Relaxed structures: Pm-3m ScRh3(100) on Fm-3m TiN(100)

5 cells of ScRh3(100) on 8 of TiN(100), with [02-1] along [001]; the film is strained by −2.7% and −2.7% in the plane and +3.1% along its normal. The learned potential PET-MAD placed the film on the substrate, for up to three pairs of terminations. DFT then relaxed up to 6 Å on each side of the interface, with the rest of the substrate held and the rest of the film rigid, and the same atoms of each slab alone.

The strained slab of Pm-3m ScRh3(100) alone (45 Rh and 15 Sc atoms), relaxed in r2SCAN+rVV10:
60
Lattice="5.9858 5.9858 0 -5.9858 5.9858 0 0 0 23.04" pbc="T T F"
Rh 0.004 0.005 6.559
Rh -1.193 2.4 6.559
Rh 1.201 3.596 6.559
Rh -2.39 4.794 6.559
Rh 3.596 4.794 6.559
Rh 0.004 5.991 6.559
Rh -3.587 7.188 6.559
Rh 2.399 7.188 6.559
Rh -1.193 8.385 6.559
Rh 1.201 9.583 6.559
Rh 0.603 1.801 8.531
Rh -2.989 2.998 8.531
Sc 2.997 2.998 8.49
Sc -0.594 4.196 8.49
Sc -4.186 5.393 8.49
Rh 1.8 5.393 8.531
Rh -1.791 6.59 8.531
Sc 4.194 6.59 8.49
Sc 0.603 7.787 8.49
Rh -0.594 10.181 8.531
Rh 0.004 0.005 10.485
Rh -1.193 2.4 10.485
Rh 1.201 3.597 10.485
Rh -2.39 4.794 10.485
Rh 3.596 4.794 10.485
Rh 0.004 5.991 10.485
Rh -3.587 7.188 10.485
Rh 2.399 7.188 10.485
Rh -1.193 8.386 10.485
Rh 1.202 9.583 10.485
Rh 0.603 1.801 12.492
Rh -2.989 2.998 12.492
Sc 2.996 2.999 12.474
Sc -0.595 4.196 12.474
Sc -4.187 5.394 12.474
Rh 1.8 5.393 12.492
Rh -1.792 6.59 12.492
Sc 4.193 6.591 12.474
Sc 0.602 7.788 12.474
Rh -0.594 10.181 12.492
Rh -1.191 2.399 14.473
Rh 1.202 3.595 14.473
Rh -2.39 4.792 14.473
Rh 3.597 4.793 14.473
Rh -5.981 5.989 14.473
Rh 0.006 5.99 14.473
Rh -3.586 7.188 14.473
Rh 2.399 7.186 14.473
Rh -1.192 8.383 14.473
Rh 1.203 9.582 14.473
Rh 0.607 1.801 16.436
Rh -2.984 2.998 16.436
Rh 1.804 5.393 16.436
Rh -1.787 6.59 16.436
Rh -0.59 10.181 16.436
Sc 2.999 2.998 16.462
Sc -0.593 4.195 16.462
Sc -4.184 5.393 16.462
Sc 4.196 6.59 16.462
Sc 0.605 7.787 16.462

The interface (48 N, 45 Rh, 15 Sc and 48 Ti atoms), relaxed in r2SCAN+rVV10:
156
Lattice="5.9858 5.9858 0 -5.9858 5.9858 0 0 0 36" pbc="T T F"
N -2.991 2.993 6.576
N 0.001 2.993 6.576
N -5.984 5.985 6.576
N -2.992 5.985 6.576
N 0.001 5.985 6.576
N 2.994 5.985 6.576
N -2.992 8.978 6.576
N 0.001 8.978 6.576
Ti -1.496 4.487 6.759
Ti 1.496 4.487 6.759
Ti -4.489 7.48 6.759
Ti -1.496 7.48 6.759
Ti 1.496 7.48 6.759
Ti 4.489 7.48 6.759
Ti -1.496 10.473 6.759
Ti 1.496 10.473 6.759
N -1.497 4.488 8.739
N 1.496 4.488 8.739
N -4.49 7.481 8.739
N -1.497 7.481 8.739
N 1.496 7.481 8.739
N 4.489 7.481 8.739
N -1.497 10.473 8.739
N 1.496 10.473 8.739
Ti -0.002 2.991 8.76
Ti 2.991 2.991 8.76
Ti -2.995 5.984 8.76
Ti -0.002 5.984 8.76
Ti 2.991 5.984 8.76
Ti 5.984 5.984 8.76
Ti -0.002 8.977 8.76
Ti 2.991 8.977 8.76
Ti 1.494 1.496 10.84
Ti -1.499 4.489 10.84
Ti 1.494 4.489 10.84
Ti 4.487 4.489 10.84
Ti -1.499 7.482 10.84
Ti 1.494 7.482 10.84
Ti 4.487 7.482 10.84
Ti 1.494 10.475 10.84
N -0.001 2.992 10.869
N 2.992 2.992 10.869
N -2.993 5.984 10.869
N -0.001 5.984 10.869
N 2.992 5.984 10.869
N 5.985 5.984 10.869
N -0.001 8.977 10.869
N 2.992 8.977 10.869
N 1.499 4.481 12.943
N -4.484 7.479 12.946
N 1.497 7.477 12.949
Ti -0.004 0.008 12.995
N -1.493 1.496 12.957
Ti -2.965 2.999 12.996
Ti 0.002 3.018 12.988
N -4.479 4.487 12.963
N -1.489 4.489 12.958
Ti -2.975 5.968 12.986
Ti -0.009 5.965 12.964
Ti 2.989 5.955 12.987
N -1.483 7.474 12.958
Ti -2.978 8.969 12.988
Ti 0.013 8.987 12.991
N -1.486 10.466 12.954
N 0.009 0.008 15.09
N -2.985 2.991 15.113
N 0.002 2.979 15.091
Ti -4.458 4.494 15.077
Ti -1.5 4.518 15.09
Ti 1.487 4.486 15.053
N -2.975 5.993 15.136
N 0.023 5.969 15.127
N 3.006 5.962 15.077
Ti -1.441 7.446 15.093
Ti -4.448 7.464 15.06
Ti 1.506 7.464 15.072
Ti 4.481 7.483 15.058
N -2.967 8.96 15.092
N 0.035 8.973 15.096
Ti -1.473 10.454 15.051
Ti -0.042 0.071 17.085
Ti 0.027 3.021 17.125
Ti 2.945 5.879 17.073
Ti -2.926 8.907 17.112
Ti 3.036 8.925 17.149
Ti 0.063 9.021 17.111
N 1.516 4.402 17.223
N 1.58 7.432 17.201
N -4.473 7.497 17.21
N -1.472 10.47 17.193
N -4.501 4.502 17.344
N -1.518 4.497 17.271
Ti -3.014 5.997 17.26
N -1.396 7.519 17.265
N 4.484 7.475 17.292
Ti 0.05 5.978 17.444
Rh 4.201 4.598 19.235
Rh -0.735 1.951 19.359
Rh 1.596 9.371 19.408
Sc 1.653 3.459 19.613
Sc -1.823 4.446 19.569
Rh -3.152 6.903 19.642
Sc -0.89 8.07 19.644
Sc 2.801 7.047 19.696
Rh 0.438 5.788 19.807
Sc -5.403 5.674 19.866
Rh 1.054 1.587 21.575
Rh -2.489 2.739 21.585
Rh -0.131 3.899 21.577
Rh -3.666 5.076 21.622
Rh 2.316 5.147 21.574
Rh -1.37 6.337 21.601
Rh 4.649 6.321 21.6
Rh 1.068 7.619 21.572
Rh -2.547 8.777 21.597
Rh -0.17 9.903 21.607
Rh -0.711 2.137 23.599
Sc 1.668 3.352 23.605
Sc -1.903 4.538 23.616
Rh 4.06 4.542 23.608
Sc -5.5 5.729 23.576
Rh 0.476 5.744 23.583
Rh -3.125 6.933 23.609
Sc 2.863 6.939 23.593
Sc -0.735 8.118 23.604
Rh 1.677 9.319 23.613
Rh 1.074 1.546 25.598
Rh -2.518 2.743 25.598
Rh -0.124 3.939 25.599
Rh -3.716 5.136 25.599
Rh 2.271 5.137 25.598
Rh -1.32 6.334 25.598
Rh 4.664 6.333 25.599
Rh 1.073 7.53 25.599
Rh -2.519 8.727 25.599
Rh -0.123 9.926 25.598
Rh -0.722 2.146 27.59
Sc 1.673 3.344 27.566
Sc -1.919 4.542 27.566
Rh 4.067 4.54 27.59
Sc -5.51 5.739 27.566
Rh 0.475 5.737 27.59
Rh -3.116 6.935 27.59
Sc 2.87 6.936 27.566
Sc -0.722 8.133 27.566
Rh 1.672 9.329 27.59
Rh 1.076 1.546 29.498
Rh -2.515 2.743 29.498
Rh -0.122 3.937 29.498
Rh -3.714 5.134 29.498
Rh 2.273 5.137 29.498
Rh -1.318 6.334 29.498
Rh 4.666 6.332 29.498
Rh 1.075 7.529 29.498
Rh -2.517 8.726 29.498
Rh -0.121 9.926 29.498

The strained slab of Pm-3m ScRh3(100) alone (45 Rh and 15 Sc atoms), relaxed in r2SCAN+rVV10:
60
Lattice="5.9858 5.9858 0 -5.9858 5.9858 0 0 0 23.04" pbc="T T F"
Sc 1.806 3.292 6.491
Sc -1.786 4.49 6.491
Sc -5.377 5.687 6.491
Sc 3.003 6.884 6.491
Sc -0.588 8.081 6.491
Rh -0.588 2.095 6.649
Rh 4.2 4.489 6.649
Rh 0.609 5.687 6.649
Rh -2.983 6.884 6.649
Rh 1.806 9.278 6.649
Rh 1.207 1.496 8.568
Rh -2.384 2.694 8.567
Rh 0.01 3.891 8.568
Rh -3.581 5.088 8.568
Rh 2.405 5.088 8.568
Rh -1.187 6.285 8.567
Rh 4.799 6.285 8.567
Rh 1.207 7.482 8.568
Rh -2.384 8.679 8.568
Rh 0.01 9.876 8.567
Rh -0.588 2.095 10.588
Sc 1.806 3.292 10.55
Sc -1.786 4.489 10.55
Rh 4.2 4.489 10.588
Sc -5.377 5.686 10.55
Rh 0.609 5.686 10.588
Rh -2.983 6.883 10.588
Sc 3.003 6.884 10.55
Sc -0.588 8.081 10.55
Rh 1.806 9.278 10.588
Rh 1.208 1.497 12.562
Rh -2.384 2.694 12.562
Rh 0.009 3.89 12.563
Rh -3.582 5.087 12.563
Rh 2.405 5.088 12.562
Rh -1.187 6.286 12.562
Rh 4.798 6.284 12.563
Rh 1.207 7.481 12.563
Rh -2.385 8.679 12.563
Rh 0.011 9.877 12.562
Sc 1.806 3.296 14.53
Sc -1.785 4.493 14.53
Sc -5.377 5.69 14.53
Sc 3.004 6.887 14.53
Sc -0.588 8.084 14.53
Rh -0.588 2.097 14.553
Rh 4.201 4.492 14.553
Rh 0.609 5.689 14.553
Rh -2.982 6.886 14.553
Rh 1.806 9.28 14.553
Rh 1.21 1.497 16.462
Rh -2.381 2.694 16.462
Rh 0.011 3.889 16.462
Rh -3.58 5.086 16.462
Rh 2.407 5.088 16.462
Rh -1.184 6.286 16.462
Rh 4.8 6.283 16.462
Rh 1.208 7.48 16.462
Rh -2.383 8.677 16.462
Rh 0.013 9.877 16.462
